Relaxed structures from a DFT study of these cases:
- solid Sn(C5H8NS2)(Me)2Cl (C5H8NS2 has SMILES S=C([S-])N1CCCC1); molecular crystal, 2 formula units per primitive cell
- gaseous Sn(C5H8NS2)(Me)2Cl (C5H8NS2 has SMILES S=C([S-])N1CCCC1); 2 formula units per primitive cell

They can include metastable forms, forms that only their symmetry keeps from distorting, and reference structures, such as a clean host or a free molecule. Many lattices were held, and may come from another functional.

The crystal (SnC7H14NS2Cl), relaxed in rev-vdW-DF2 with the lattice free:
{"group": "P-1", "cell": {"a": 6.309, "b": 9.924, "c": 10.121, "alpha": 84.18, "beta": 72.68, "gamma": 74.82}, "sites": [["C", "2i", 0.158, 0.2888, 0.4944], ["C", "2i", 0.205, 0.3365, 0.2449], ["C", "2i", 0.3182, 0.9391, 0.7153], ["C", "2i", 0.3225, 0.8613, 0.1621], ["C", "2i", 0.3418, 0.428, 0.1416], ["C", "2i", 0.4036, 0.4445, 0.3625], ["C", "2i", 0.4739, 0.5597, 0.7925], ["Cl", "2i", 0.078, 0.1892, 0.9877], ["H", "2i", 0.0203, 0.3675, 0.2544], ["H", "2i", 0.2293, 0.5314, 0.1292], ["H", "2i", 0.262, 0.8623, 0.6716], ["H", "2i", 0.2661, 0.2249, 0.2194], ["H", "2i", 0.307, 0.5514, 0.3963], ["H", "2i", 0.3282, 0.652, 0.8159], ["H", "2i", 0.3593, 0.9375, 0.2183], ["H", "2i", 0.361, 0.8984, 0.8115], ["H", "2i", 0.371, 0.8841, 0.0504], ["H", "2i", 0.4056, 0.4671, 0.8289], ["H", "2i", 0.4127, 0.7557, 0.1867], ["H", "2i", 0.4147, 0.3802, 0.0396], ["H", "2i", 0.4634, 0.9703, 0.6391], ["H", "2i", 0.4814, 0.5985, 0.572], ["N", "2i", 0.2435, 0.3553, 0.3781], ["S", "2i", 0.0052, 0.1687, 0.4968], ["S", "2i", 0.2034, 0.3235, 0.6481], ["Sn", "2i", 0.039, 0.1208, 0.7655]]}

A free molecule (7 C, 1 Cl, 14 H, 1 N, 2 S and 1 Sn atoms), relaxed in rev-vdW-DF2:
26
pbc="F F F"
H 2.159 1.984 0.108
H 0.565 2.691 -0.242
H 1.58 -0.836 -2.173
H 0.378 0.234 -2.939
H 1.081 2.962 -2.601
H 2.702 3.24 -1.921
H 3.306 0.866 -2.25
H 2.443 1.254 -3.758
H -0.52 -1.612 4.041
H -0.912 -3.343 3.68
H 0.511 -2.552 2.913
H -3.785 -0.26 0.78
H -4.399 -1.484 1.947
H -3.549 0.002 2.538
Cl -2.549 -3.992 0.909
S -0.346 0.657 1.46
S -0.53 -1.538 -0.562
C 0.058 0.028 -0.066
N 0.828 0.705 -0.924
C 1.361 2.052 -0.652
C 1.24 0.208 -2.249
C 1.893 2.503 -2.014
C 2.338 1.188 -2.667
C -0.512 -2.403 3.281
C -3.608 -0.752 1.744
Sn -1.734 -1.801 1.617

A free molecule (7 C, 1 Cl, 14 H, 1 N, 2 S and 1 Sn atoms), relaxed in rev-vdW-DF2:
26
pbc="F F F"
H 1.15 2.677 -0.194
H -0.299 2.475 -1.204
H 2.472 -0.61 -1.179
H 1.408 -0.433 -2.598
H 1.01 2.298 -3.243
H 2.036 3.44 -2.342
H 3.443 1.591 -1.496
H 3.189 1.132 -3.198
H -1.503 -0.473 4.069
H -1.122 -2.216 4.384
H 0.134 -1.115 3.714
H -4.059 -0.907 1.374
H -3.492 -1.718 -0.122
H -4.065 -2.715 1.262
Cl -1.239 -4.287 1.836
S -1.104 0.801 0.903
S 0.256 -1.705 0
C 0.054 0.027 -0.07
N 0.836 0.713 -0.911
C 0.752 2.173 -1.092
C 1.88 0.112 -1.761
C 1.615 2.426 -2.33
C 2.679 1.324 -2.244
C -0.937 -1.352 3.735
C -3.55 -1.792 0.971
Sn -1.542 -1.866 1.736
